Relaxed structures from a DFT study of the Si-terminated fluorite CoSi2(111) / 7 atomic planes of N-terminated rock-salt TaN(111) / Si-terminated fluorite CoSi2(111) junction

They can include metastable forms and reference structures, such as a clean host or a free molecule. Learned potentials proposed many of the starting structures, and made any amorphous part.

The stack (Co73N52Si146Ta39), relaxed in r2SCAN under constraints:
310
Lattice="11.2537 0 0 -5.6269 9.746 0 0 0 46" pbc="T T F"
Si 1.876 1.083 6.5
Si 5.627 1.083 6.5
Si 9.378 1.083 6.5
Si 0 4.332 6.5
Si 3.751 4.332 6.5
Si 7.502 4.332 6.5
Si -1.876 7.58 6.5
Si 1.876 7.58 6.5
Si 5.627 7.58 6.5
Co 0 0 7.272
Co 3.751 0 7.272
Co 7.502 0 7.272
Co -1.876 3.249 7.272
Co 1.876 3.249 7.272
Co 5.627 3.249 7.272
Co -3.751 6.497 7.272
Co 0 6.497 7.272
Co 3.751 6.497 7.272
Si 0 2.166 8.043
Si 3.751 2.166 8.043
Si 7.502 2.166 8.043
Si -1.876 5.414 8.043
Si 1.876 5.414 8.043
Si 5.627 5.414 8.043
Si -3.751 8.663 8.043
Si 0 8.663 8.043
Si 3.751 8.663 8.043
Si 0 0 9.574
Si 3.751 0 9.574
Si 7.502 0 9.574
Si -1.876 3.249 9.574
Si 1.876 3.249 9.574
Si 5.627 3.249 9.574
Si -3.751 6.497 9.574
Si 0 6.497 9.574
Si 3.751 6.497 9.574
Co 0 2.166 10.345
Co 3.751 2.166 10.345
Co 7.502 2.166 10.345
Co -1.876 5.414 10.345
Co 1.876 5.414 10.345
Co 5.627 5.414 10.345
Co -3.751 8.663 10.345
Co 0 8.663 10.345
Co 3.751 8.663 10.345
Si 1.876 1.083 11.117
Si 5.627 1.083 11.117
Si 9.378 1.083 11.117
Si 0 4.332 11.117
Si 3.751 4.332 11.117
Si 7.502 4.332 11.117
Si -1.876 7.58 11.117
Si 1.876 7.58 11.117
Si 5.627 7.58 11.117
Si 7.45 2.134 12.607
Si 0.032 2.203 12.631
Si 3.745 2.183 12.642
Si -1.847 5.446 12.636
Si 1.856 5.403 12.642
Si 5.567 5.391 12.612
Si 3.733 8.633 12.602
Si -3.717 8.666 12.648
Si -0.026 8.628 12.683
Co 9.371 1.071 13.341
Co 7.464 4.31 13.329
Co 5.591 7.555 13.393
Co 1.886 1.103 13.456
Co 5.583 1.09 13.478
Co 3.72 4.33 13.48
Co 1.916 7.544 13.501
Co 0 4.376 13.6
Co -1.871 7.566 13.686
Si 9.33 3.225 13.92
Si 7.498 0.001 14.04
Si 7.441 6.455 13.959
Si 5.61 9.73 13.995
Si 5.639 3.292 14.202
Si 3.744 0.034 14.32
Si 1.884 3.25 14.282
Si 3.802 6.474 14.264
Si 0.068 6.568 14.363
Si 9.441 1.082 15.589
Si 7.66 4.326 15.579
Si 1.854 1.123 15.714
Si 5.664 1.226 15.74
Si 3.784 4.366 15.733
Si 5.749 7.445 15.667
Si 2.106 7.577 15.783
Si 0.264 4.531 15.865
Si -1.583 7.795 15.979
Co -1.653 3.321 16.08
Co -3.345 6.536 16.104
Co 5.657 9.648 16.196
Co 7.568 0.066 16.25
Co 5.78 3.449 16.552
Co 3.627 0.162 16.735
Co 1.941 3.228 16.722
Co 0.284 6.783 16.819
Co 4.127 6.305 16.887
Si -0.098 2.023 17.005
Si 7.773 2.27 17.017
Si 3.953 2.332 17.13
Si -1.6 5.369 17.124
Si -3.875 8.492 17.129
Si 3.796 8.74 17.098
Si 6.407 5.512 17.272
Si 0.08 9.101 17.258
Si 2.068 5.555 17.513
N 4.829 2.948 18.579
N 3.006 0.578 18.692
N 1.98 4.144 18.654
N -0.192 1.645 18.808
N 7.958 2.269 18.778
N -1.246 4.644 18.759
N 1.219 6.642 18.769
N -4.719 8.315 18.795
N 3.385 9.028 18.804
Ta 1.758 2.107 18.95
N 7.046 5.328 18.943
N 4.127 6.058 18.879
N 0.271 9.646 18.941
N -1.92 7.529 19.118
Ta 6.481 3.489 19.797
Ta 5.77 6.688 19.835
Ta -0.109 7.798 19.807
Ta -1.577 2.889 19.856
Ta 7.668 0.471 19.998
Ta 4.54 1.28 20.046
Ta 3.782 4.245 20.005
Ta 0.472 5.034 20.032
Ta -3.096 8.83 20.027
Ta 5.069 9.552 20.041
Ta 2.966 7.356 20.07
Ta -2.333 5.779 20.168
N 2.734 2.481 20.656
N 9.322 1.194 21.196
N 6.421 1.881 21.167
N 0.178 3.218 21.207
N 8.339 3.854 21.17
N 5.534 4.92 21.25
N 2.316 5.499 21.196
N 1.431 8.403 21.236
N 1.187 0.227 21.293
N -3.702 7.11 21.308
N 4.788 7.812 21.337
N -1.38 9.228 21.316
N -0.554 6.436 21.381
Ta 2.931 1.002 22.281
Ta 2.048 3.655 22.332
Ta -1.082 4.56 22.342
Ta 3.291 9.068 22.253
Ta 5.981 0.138 22.397
Ta -0.14 1.495 22.395
Ta 4.964 3.066 22.36
Ta 4.054 6.051 22.397
Ta 7.372 5.276 22.452
Ta 8.027 2.274 22.672
Ta 1.19 6.75 22.72
Ta -1.949 7.524 22.671
Ta 6.414 8.274 22.743
N 7.628 0.294 23.722
N 4.585 1.233 23.685
N 1.485 1.995 23.691
N -1.364 2.821 23.739
N 6.667 3.641 23.698
N 3.878 4.366 23.67
N 0.678 4.809 23.7
N 3.039 7.415 23.746
N -3.054 9.019 23.686
N 4.954 9.529 23.749
N -2.305 5.699 23.835
N 5.932 6.444 23.819
N -0.177 8.142 23.767
Ta 3.245 2.636 24.735
Ta 6.373 1.773 24.798
Ta 2.494 5.503 24.845
Ta 9.223 1.027 24.908
Ta -0.528 6.217 24.918
Ta 1.197 0.227 24.985
Ta 8.504 3.952 25.043
Ta -3.536 7.182 24.988
Ta 4.604 7.839 25.123
Ta 1.604 8.253 25.081
Ta -1.511 9.258 25.134
Ta 5.776 4.866 25.193
Ta 0.195 3.319 25.28
N 5.988 0.018 25.945
N 4.963 3.119 25.874
N 2.033 3.696 25.935
N -0.299 1.442 26.023
N 2.958 0.93 26.076
N 4.279 6.023 26.105
N -1.744 7.473 26.131
N 7.87 2.313 26.17
N -1.084 4.534 26.187
N 7.448 5.399 26.246
N 1.178 6.509 26.211
N 3.245 8.973 26.228
N 6.391 8.372 26.252
Si 4.695 3.362 27.597
Si 0.06 9.616 27.65
Si 2.956 1.626 27.743
Co 1.297 3.338 27.671
Si -0.427 1.836 27.772
Si -1.461 7.941 27.794
Si 7.295 2.255 27.875
Si 1.122 5.709 27.874
Si 4.487 5.782 27.879
Si 8.107 5.443 27.971
Si -4.732 8.596 28.057
Si 3.099 8.937 28.055
Co -0.986 4.527 28.249
Co 0.934 7.842 28.835
Co 5.15 1.582 28.86
Co 6.455 4.105 28.867
Co 2.96 4.525 28.935
Co 1.252 0.995 28.973
Co 8.918 1.303 28.997
Co 4.72 7.636 29.065
Co -2.996 7.532 29.193
Si 8.619 3.463 29.596
Si 6.418 6.302 29.566
Si -0.812 6.482 29.615
Si 2.769 6.675 29.606
Si 10.604 0.027 29.718
Si 3.185 0.095 29.71
Si 6.945 0.271 29.707
Si 1.189 3.247 29.802
Si 4.663 3.468 30.008
Si -0.748 4.436 31.096
Si 1.212 1.149 31.248
Si 4.942 1.258 31.209
Si 6.702 4.41 31.207
Si 1.091 7.771 31.153
Si 8.715 1.23 31.256
Si 2.927 4.515 31.26
Si 4.88 7.731 31.3
Si -2.52 7.735 31.368
Co 8.632 3.431 31.906
Co -0.692 6.573 31.922
Co 6.819 6.629 31.858
Co 2.967 6.67 31.947
Co 3.121 0.143 32.016
Co 10.567 0.138 32.036
Co 6.801 0.17 31.975
Co 1.074 3.367 31.979
Co 4.83 3.415 32.125
Si -0.771 2.314 32.786
Si 2.967 2.303 32.79
Si 6.775 2.332 32.769
Si 1.135 5.539 32.788
Si -2.59 5.552 32.782
Si 4.898 5.607 32.767
Si -4.432 8.784 32.773
Si -0.659 8.764 32.769
Si 3.024 8.815 32.767
Si 3.021 0.134 34.299
Si 6.772 0.134 34.299
Si 10.523 0.134 34.299
Si 1.145 3.383 34.299
Si 4.896 3.383 34.299
Si 8.647 3.383 34.299
Si -0.731 6.632 34.299
Si 3.021 6.632 34.299
Si 6.772 6.632 34.299
Co -0.731 2.3 35.07
Co 3.021 2.3 35.07
Co 6.772 2.3 35.07
Co -2.606 5.549 35.07
Co 1.145 5.549 35.07
Co 4.896 5.549 35.07
Co -4.482 8.797 35.07
Co -0.731 8.797 35.07
Co 3.021 8.797 35.07
Si 1.145 1.217 35.842
Si 4.896 1.217 35.842
Si 8.647 1.217 35.842
Si -0.731 4.466 35.842
Si 3.021 4.466 35.842
Si 6.772 4.466 35.842
Si -2.606 7.715 35.842
Si 1.145 7.715 35.842
Si 4.896 7.715 35.842
Si -0.731 2.3 37.372
Si 3.021 2.3 37.372
Si 6.772 2.3 37.372
Si -2.606 5.549 37.372
Si 1.145 5.549 37.372
Si 4.896 5.549 37.372
Si -4.482 8.797 37.372
Si -0.731 8.797 37.372
Si 3.021 8.797 37.372
Co 1.145 1.217 38.144
Co 4.896 1.217 38.144
Co 8.647 1.217 38.144
Co -0.731 4.466 38.144
Co 3.021 4.466 38.144
Co 6.772 4.466 38.144
Co -2.606 7.715 38.144
Co 1.145 7.715 38.144
Co 4.896 7.715 38.144
Si 3.021 0.134 38.916
Si 6.772 0.134 38.916
Si 10.523 0.134 38.916
Si 1.145 3.383 38.916
Si 4.896 3.383 38.916
Si 8.647 3.383 38.916
Si -0.731 6.632 38.916
Si 3.021 6.632 38.916
Si 6.772 6.632 38.916

The stack (Co71N52Si142Ta39), relaxed in r2SCAN under constraints:
304
Lattice="11.2537 0 0 -5.6269 9.746 0 0 0 46" pbc="T T F"
Si 1.876 1.083 6.5
Si 5.627 1.083 6.5
Si 9.378 1.083 6.5
Si 0 4.332 6.5
Si 3.751 4.332 6.5
Si 7.502 4.332 6.5
Si -1.876 7.58 6.5
Si 1.876 7.58 6.5
Si 5.627 7.58 6.5
Co 0 0 7.272
Co 3.751 0 7.272
Co 7.502 0 7.272
Co -1.876 3.249 7.272
Co 1.876 3.249 7.272
Co 5.627 3.249 7.272
Co -3.751 6.497 7.272
Co 0 6.497 7.272
Co 3.751 6.497 7.272
Si 0 2.166 8.043
Si 3.751 2.166 8.043
Si 7.502 2.166 8.043
Si -1.876 5.414 8.043
Si 1.876 5.414 8.043
Si 5.627 5.414 8.043
Si -3.751 8.663 8.043
Si 0 8.663 8.043
Si 3.751 8.663 8.043
Si 0 0 9.574
Si 3.751 0 9.574
Si 7.502 0 9.574
Si -1.876 3.249 9.574
Si 1.876 3.249 9.574
Si 5.627 3.249 9.574
Si -3.751 6.497 9.574
Si 0 6.497 9.574
Si 3.751 6.497 9.574
Co 0 2.166 10.345
Co 3.751 2.166 10.345
Co 7.502 2.166 10.345
Co -1.876 5.414 10.345
Co 1.876 5.414 10.345
Co 5.627 5.414 10.345
Co -3.751 8.663 10.345
Co 0 8.663 10.345
Co 3.751 8.663 10.345
Si 1.876 1.083 11.117
Si 5.627 1.083 11.117
Si 9.378 1.083 11.117
Si 0 4.332 11.117
Si 3.751 4.332 11.117
Si 7.502 4.332 11.117
Si -1.876 7.58 11.117
Si 1.876 7.58 11.117
Si 5.627 7.58 11.117
Si 0.042 2.2 12.623
Si 3.728 2.182 12.648
Si 7.432 2.152 12.604
Si -1.843 5.437 12.641
Si 5.58 5.391 12.616
Si 3.722 8.624 12.596
Si -3.714 8.666 12.644
Si 1.873 5.39 12.662
Si -0.031 8.648 12.671
Co 9.352 1.075 13.308
Co 7.463 4.313 13.365
Co 5.589 7.552 13.378
Co 1.874 1.095 13.528
Co 5.572 1.104 13.478
Co 3.76 4.327 13.512
Co 1.891 7.555 13.452
Co 0.016 4.339 13.611
Co -1.876 7.563 13.619
Si 9.323 3.219 13.9
Si 5.573 9.721 13.916
Si 7.498 0.004 14.02
Si 7.437 6.461 13.994
Si 3.759 0.01 14.315
Si 1.94 3.27 14.324
Si 5.656 3.286 14.282
Si 3.769 6.489 14.28
Si 0.061 6.552 14.314
Si 9.528 1.15 15.547
Si 7.648 4.325 15.642
Si 5.711 7.508 15.647
Si 5.651 1.22 15.75
Si 2.065 7.686 15.738
Si 1.999 1.205 15.795
Si 3.907 4.398 15.816
Si 0.328 4.512 15.863
Si -1.659 7.706 15.933
Co -1.576 3.351 16.039
Co 0.129 0.005 16.08
Co 7.633 0.177 16.202
Co -3.504 6.503 16.172
Co 3.718 0.08 16.709
Co 5.874 3.362 16.748
Co 3.893 6.568 16.741
Co 0.251 6.737 16.676
Co 2.062 3.283 16.796
Si 0.055 2.087 17.025
Si 3.858 8.87 17.014
Si 7.935 2.305 17.052
Si -1.56 5.352 17.094
Si -3.854 8.537 17.061
Si 0.195 9.002 17.103
Si 3.936 2.221 17.322
Si 6.139 5.523 17.37
Si 2.03 5.607 17.396
N 4.771 6.042 18.537
N 3.25 0.926 18.626
N 5.016 2.945 18.64
N 2.167 4.24 18.643
N 1.253 6.73 18.737
N -4.558 8.428 18.74
N 3.575 9.098 18.748
N 0.52 9.66 18.743
N -0.011 1.626 18.756
N 8.239 2.294 18.807
N -1.014 4.748 18.755
N 7.342 5.389 18.853
N -1.711 7.497 19.016
Ta 1.812 2.338 19.302
Ta 6.774 3.542 19.462
Ta 3.188 7.184 19.471
Ta -2.8 9.004 19.744
Ta 4.008 4.475 19.933
Ta -0.009 8.052 19.9
Ta 5.328 9.487 19.878
Ta 7.772 0.564 19.997
Ta 4.883 1.183 19.986
Ta -1.25 2.952 19.955
Ta 0.685 5.042 19.966
Ta -2.26 5.825 20.011
Ta 6.127 6.706 20.016
N 3.38 2.659 20.929
N 1.385 0.378 21.048
N 0.724 3.134 20.959
N 1.84 8.419 21.046
N 9.585 1.022 21.1
N 6.539 2.073 21.083
N 5.857 4.78 21.099
N 2.533 5.67 21.124
N 4.543 7.944 21.078
N 8.556 4.077 21.155
N -3.396 7.224 21.191
N -0.43 6.345 21.281
N -1.261 9.116 21.264
Ta 4.434 6.123 22.135
Ta 3.162 0.893 22.16
Ta 6.123 0.16 22.253
Ta 0.012 1.672 22.309
Ta 8.295 2.346 22.332
Ta -0.744 4.423 22.276
Ta 6.434 8.311 22.296
Ta 5.124 3.127 22.394
Ta 2.209 3.866 22.411
Ta 7.409 5.36 22.52
Ta 1.357 6.959 22.521
Ta 3.352 9.128 22.515
Ta -1.805 7.416 22.612
N 1.774 1.935 23.485
N 4.863 1.265 23.602
N 3.99 4.567 23.562
N 3.16 7.223 23.602
N -3.062 8.904 23.553
N 5.314 9.665 23.558
N -1.386 2.897 23.668
N 6.916 3.544 23.717
N 0.82 5.235 23.679
N -2.038 5.553 23.671
N 5.986 6.578 23.66
N -0.082 8.128 23.663
N 7.607 0.747 23.751
Ta 3.494 2.65 24.596
Ta 0.494 3.325 24.678
Ta 9.554 1.081 24.775
Ta -3.421 7.009 24.829
Ta 4.689 7.987 24.82
Ta 1.729 8.539 24.797
Ta 2.63 5.527 24.91
Ta 1.298 0.492 25.013
Ta -1.404 9.282 24.97
Ta 8.557 4.207 25.113
Ta 5.531 4.751 25.058
Ta -0.629 6.328 25.064
Ta 6.548 1.788 25.284
N 3.074 0.905 25.698
N 0.015 1.692 25.933
N 2.253 3.767 25.926
N -4.748 8.433 25.859
N 8.273 2.337 26.029
N 5.119 3.015 25.988
N 4.348 6.203 26.024
N 1.254 6.791 25.989
N 3.395 9.163 26.012
N 0.329 9.736 26.005
N -0.847 4.449 26.071
N 7.246 5.331 26.087
N -1.819 7.634 26.117
Si -4.399 9.081 27.508
Si 2.698 3.172 27.56
Si -0.751 3.532 27.596
Si 4.811 6.37 27.73
Si 3.188 9.485 27.732
Si -0.359 9.652 27.677
Co 0.946 1.616 27.789
Si 1.247 6.724 27.752
Co 4.809 2.214 27.922
Co 8.685 2.196 28.002
Co 6.748 5.129 28.013
Co -2.263 8.415 27.963
Co 2.858 5.289 28.44
Si 3.018 0.869 28.741
Co 5.077 8.469 28.705
Si 7.075 7.157 28.844
Co 1.344 8.773 28.802
Si 6.771 1.304 28.859
Si 10.402 1.035 28.963
Si 0.971 4.244 28.956
Si 4.827 4.213 28.955
Si 8.549 4.22 29.044
Si -0.585 7.416 29.048
Si 3.127 7.427 29.135
Si 1.083 1.937 30.332
Si 4.788 2.017 30.343
Si 8.578 2.03 30.441
Si 6.643 5.196 30.44
Si -2.626 8.477 30.358
Si -0.887 5.232 30.559
Si 2.904 5.221 30.653
Si 4.741 8.466 30.84
Si 0.959 8.405 30.873
Co 2.94 0.897 31.087
Co 6.682 0.899 31.112
Co 6.69 7.419 31.084
Co 10.438 0.924 31.216
Co 0.981 4.09 31.177
Co 4.788 4.13 31.247
Co 8.508 4.143 31.274
Co -0.9 7.336 31.314
Co 2.882 7.38 31.371
Si 2.896 3.03 32.03
Si 6.648 3.031 32.047
Si -4.527 9.586 32.033
Si -0.875 9.588 32.048
Si -0.864 3.058 32.073
Si 1.003 6.23 32.099
Si -2.778 6.306 32.075
Si 4.828 6.273 32.073
Si 2.906 9.626 32.085
Si 2.9 0.887 33.573
Si 6.651 0.887 33.573
Si 10.402 0.887 33.573
Si 1.024 4.136 33.573
Si 4.775 4.136 33.573
Si 8.527 4.136 33.573
Si -0.852 7.385 33.573
Si 2.9 7.385 33.573
Si 6.651 7.385 33.573
Co -0.852 3.053 34.345
Co 2.9 3.053 34.345
Co 6.651 3.053 34.345
Co -2.727 6.302 34.345
Co 1.024 6.302 34.345
Co 4.775 6.302 34.345
Co -4.603 9.55 34.345
Co -0.852 9.55 34.345
Co 2.9 9.55 34.345
Si 1.024 1.97 35.116
Si 4.775 1.97 35.116
Si 8.527 1.97 35.116
Si -0.852 5.219 35.116
Si 2.9 5.219 35.116
Si 6.651 5.219 35.116
Si -2.727 8.468 35.116
Si 1.024 8.468 35.116
Si 4.775 8.468 35.116
Si -0.852 3.053 36.647
Si 2.9 3.053 36.647
Si 6.651 3.053 36.647
Si -2.727 6.302 36.647
Si 1.024 6.302 36.647
Si 4.775 6.302 36.647
Si -4.603 9.55 36.647
Si -0.852 9.55 36.647
Si 2.9 9.55 36.647
Co 1.024 1.97 37.418
Co 4.775 1.97 37.418
Co 8.527 1.97 37.418
Co -0.852 5.219 37.418
Co 2.9 5.219 37.418
Co 6.651 5.219 37.418
Co -2.727 8.468 37.418
Co 1.024 8.468 37.418
Co 4.775 8.468 37.418
Si 2.9 0.887 38.19
Si 6.651 0.887 38.19
Si 10.402 0.887 38.19
Si 1.024 4.136 38.19
Si 4.775 4.136 38.19
Si 8.527 4.136 38.19
Si -0.852 7.385 38.19
Si 2.9 7.385 38.19
Si 6.651 7.385 38.19

The stack (Co71N52Si142Ta39), relaxed in r2SCAN under constraints:
304
Lattice="11.2537 0 0 -5.6269 9.746 0 0 0 46" pbc="T T F"
Si 1.876 1.083 6.5
Si 5.627 1.083 6.5
Si 9.378 1.083 6.5
Si 0 4.332 6.5
Si 3.751 4.332 6.5
Si 7.502 4.332 6.5
Si -1.876 7.58 6.5
Si 1.876 7.58 6.5
Si 5.627 7.58 6.5
Co 0 0 7.272
Co 3.751 0 7.272
Co 7.502 0 7.272
Co -1.876 3.249 7.272
Co 1.876 3.249 7.272
Co 5.627 3.249 7.272
Co -3.751 6.497 7.272
Co 0 6.497 7.272
Co 3.751 6.497 7.272
Si 0 2.166 8.043
Si 3.751 2.166 8.043
Si 7.502 2.166 8.043
Si -1.876 5.414 8.043
Si 1.876 5.414 8.043
Si 5.627 5.414 8.043
Si -3.751 8.663 8.043
Si 0 8.663 8.043
Si 3.751 8.663 8.043
Si 0 0 9.574
Si 3.751 0 9.574
Si 7.502 0 9.574
Si -1.876 3.249 9.574
Si 1.876 3.249 9.574
Si 5.627 3.249 9.574
Si -3.751 6.497 9.574
Si 0 6.497 9.574
Si 3.751 6.497 9.574
Co 0 2.166 10.345
Co 3.751 2.166 10.345
Co 7.502 2.166 10.345
Co -1.876 5.414 10.345
Co 1.876 5.414 10.345
Co 5.627 5.414 10.345
Co -3.751 8.663 10.345
Co 0 8.663 10.345
Co 3.751 8.663 10.345
Si 1.876 1.083 11.117
Si 5.627 1.083 11.117
Si 9.378 1.083 11.117
Si 0 4.332 11.117
Si 3.751 4.332 11.117
Si 7.502 4.332 11.117
Si -1.876 7.58 11.117
Si 1.876 7.58 11.117
Si 5.627 7.58 11.117
Si -0.018 2.146 12.641
Si 7.535 2.132 12.621
Si 3.728 2.189 12.643
Si -1.84 5.368 12.605
Si 5.589 5.423 12.64
Si -3.809 8.681 12.622
Si 0.037 8.663 12.603
Si 1.895 5.396 12.664
Si 3.765 8.669 12.657
Co -1.871 7.574 13.318
Co 5.659 1.063 13.394
Co 7.531 4.302 13.376
Co 1.845 1.081 13.481
Co 9.379 1.085 13.502
Co 0.001 4.279 13.481
Co 1.887 7.602 13.452
Co 3.753 4.339 13.592
Co 5.601 7.58 13.589
Si -3.707 6.465 13.911
Si 5.673 3.214 14.017
Si -0.008 6.499 14.006
Si -1.856 9.73 13.963
Si 7.502 0.014 14.279
Si 11.217 0.032 14.31
Si 1.864 3.24 14.298
Si 9.336 3.243 14.278
Si 3.675 6.509 14.314
Si -1.952 7.648 15.561
Si 1.785 1.086 15.748
Si 5.674 1.19 15.665
Si -0.107 4.257 15.75
Si 7.468 4.43 15.654
Si 1.735 7.675 15.736
Si 9.289 1.152 15.797
Si 5.341 7.734 15.845
Si 3.559 4.427 15.916
Co 3.754 0.07 16.144
Co 7.317 6.668 16.063
Co 5.532 3.446 16.209
Co -0.157 6.484 16.192
Co 7.419 0.076 16.712
Co 1.844 3.141 16.677
Co 9.19 3.359 16.736
Co 3.44 6.555 16.698
Co -0.06 0.107 16.772
Si -2.136 5.668 17.039
Si -0.154 8.593 17.034
Si -3.66 8.708 17.014
Si 3.932 2.132 17.072
Si 1.511 5.352 17.137
Si 5.561 5.683 17.087
Si -0.098 2.263 17.289
Si 7.196 2.519 17.379
Si 3.537 8.675 17.397
N 7.471 1.07 18.528
N 1.453 2.294 18.637
N -1.235 2.807 18.615
N 4.688 9.446 18.608
N 4.395 1.565 18.743
N 5.851 6.431 18.741
N 2.984 7.456 18.721
N -3.22 8.875 18.749
N 0.826 5.287 18.808
N -2.269 5.913 18.795
N -0.256 8.216 18.762
N 6.697 3.611 18.858
N 3.741 4.428 19.051
Ta 0.892 0.393 19.202
Ta 8.587 4.012 19.438
Ta 1.534 8.926 19.668
Ta 2.552 5.788 19.826
Ta -1.438 9.572 19.821
Ta 9.206 1.121 19.889
Ta 3.044 2.754 19.91
Ta 4.74 7.763 19.945
Ta 6.185 1.877 19.985
Ta 0.364 3.519 20.033
Ta 5.494 4.868 20.044
Ta -0.56 6.368 19.994
Ta -3.72 7.1 19.961
N -0.168 1.518 20.869
N -4.863 8.743 20.891
N -1.261 4.609 20.999
N 2.863 0.925 21.136
N 8.073 2.578 21.072
N 7.341 5.292 21.145
N 1.206 7.051 21.103
N -1.884 7.713 21.079
N 3.301 9.053 21.091
N 4.916 3.152 21.198
N 0.179 9.7 21.176
N 2.069 4.114 21.28
N 4.117 6.147 21.276
Ta 7.589 0.702 22.132
Ta 5.984 6.788 22.227
Ta 1.467 2.173 22.271
Ta -3.282 8.877 22.283
Ta 4.692 1.433 22.385
Ta -1.37 2.962 22.376
Ta 0.58 5.159 22.407
Ta -2.246 5.897 22.434
Ta 5.056 9.694 22.355
Ta 6.741 3.666 22.494
Ta 2.843 7.464 22.535
Ta -0.18 7.998 22.53
Ta 3.789 4.321 22.601
N 9.244 1.267 23.495
N 1.246 0.321 23.582
N 3.189 2.476 23.611
N 5.446 5.133 23.592
N 4.849 7.951 23.65
N 1.482 8.887 23.614
N -1.489 9.414 23.572
N 6.393 1.81 23.685
N 8.631 4.13 23.689
N 2.323 5.571 23.651
N -3.69 7.193 23.653
N 0.319 3.54 23.823
N -0.636 6.075 23.908
Ta -0.119 1.576 24.602
Ta -1.861 7.609 24.725
Ta 3.397 9.219 24.677
Ta 4.99 3.221 24.84
Ta 7.141 5.302 24.778
Ta 4.014 6.349 24.808
Ta 1.094 7.026 24.805
Ta 2.957 0.819 25.021
Ta 7.941 2.513 24.992
Ta 2.274 3.911 25.044
Ta 6.073 0.207 25.142
Ta 6.288 8.295 25.289
Ta -0.869 4.605 25.568
N 5.083 9.683 25.81
N -1.408 2.67 25.905
N -2.416 5.859 25.944
N -3.175 8.842 25.902
N 7.722 0.703 26.041
N 4.63 1.394 25.955
N 1.641 2.063 25.989
N 0.952 5.301 26.048
N 2.863 7.642 25.985
N -0.275 8.213 26.017
N 6.77 3.72 26.078
N 5.731 6.558 26.084
N 3.867 4.617 26.173
Si 4.939 5.432 27.405
Si -1.091 2.22 27.594
Si 2.894 8.344 27.634
Si 2.269 1.968 27.658
Si -2.676 5.449 27.654
Si -0.801 8.503 27.698
Si 0.994 5.407 27.796
Co 4.534 1.122 27.932
Co 8.258 0.937 27.963
Co 6.665 4.118 28.024
Co 2.934 4.159 28.138
Co -2.855 7.627 28.339
Co -0.897 4.304 28.354
Co 4.933 7.549 28.376
Co 1.038 7.506 28.631
Si 10.228 0.044 28.77
Si 2.807 0.014 28.948
Si 6.464 0.056 28.924
Si 8.442 3.126 29.009
Si 4.811 3.156 28.996
Si 3.038 6.337 28.997
Si 6.674 6.269 29.02
Si 0.955 3.274 29.056
Si -0.955 6.471 29.088
Si 4.671 1.003 30.418
Si 8.437 0.955 30.388
Si 2.882 4.22 30.491
Si 6.611 4.202 30.461
Si 0.974 1.033 30.583
Si -0.94 4.242 30.627
Si 4.737 7.447 30.592
Si -2.798 7.494 30.588
Si 0.95 7.447 30.789
Co 4.738 9.674 31.095
Co -2.82 9.686 31.224
Co 0.934 9.658 31.206
Co 4.749 3.132 31.255
Co 8.451 3.091 31.274
Co 0.982 3.151 31.272
Co -0.947 6.405 31.342
Co 2.865 6.379 31.28
Co 6.61 6.353 31.287
Si 2.868 8.601 32.048
Si 6.587 2.045 32.08
Si -0.912 2.055 32.069
Si 2.866 2.086 32.084
Si -2.799 5.265 32.08
Si 0.972 5.295 32.091
Si 4.733 5.283 32.078
Si -4.674 8.56 32.072
Si -0.948 8.604 32.079
Si 0.961 3.144 33.589
Si 4.712 3.144 33.589
Si 8.463 3.144 33.589
Si -0.915 6.393 33.589
Si 2.837 6.393 33.589
Si 6.588 6.393 33.589
Si -2.79 9.642 33.589
Si 0.961 9.642 33.589
Si 4.712 9.642 33.589
Co -0.915 2.061 34.361
Co 2.837 2.061 34.361
Co 6.588 2.061 34.361
Co -2.79 5.31 34.361
Co 0.961 5.31 34.361
Co 4.712 5.31 34.361
Co -4.666 8.559 34.361
Co -0.915 8.559 34.361
Co 2.837 8.559 34.361
Si 0.961 0.978 35.133
Si 4.712 0.978 35.133
Si 8.463 0.978 35.133
Si -0.915 4.227 35.133
Si 2.837 4.227 35.133
Si 6.588 4.227 35.133
Si -2.79 7.476 35.133
Si 0.961 7.476 35.133
Si 4.712 7.476 35.133
Si -0.915 2.061 36.663
Si 2.837 2.061 36.663
Si 6.588 2.061 36.663
Si -2.79 5.31 36.663
Si 0.961 5.31 36.663
Si 4.712 5.31 36.663
Si -4.666 8.559 36.663
Si -0.915 8.559 36.663
Si 2.837 8.559 36.663
Co 0.961 0.978 37.435
Co 4.712 0.978 37.435
Co 8.463 0.978 37.435
Co -0.915 4.227 37.435
Co 2.837 4.227 37.435
Co 6.588 4.227 37.435
Co -2.79 7.476 37.435
Co 0.961 7.476 37.435
Co 4.712 7.476 37.435
Si 0.961 3.144 38.206
Si 4.712 3.144 38.206
Si 8.463 3.144 38.206
Si -0.915 6.393 38.206
Si 2.837 6.393 38.206
Si 6.588 6.393 38.206
Si -2.79 9.642 38.206
Si 0.961 9.642 38.206
Si 4.712 9.642 38.206
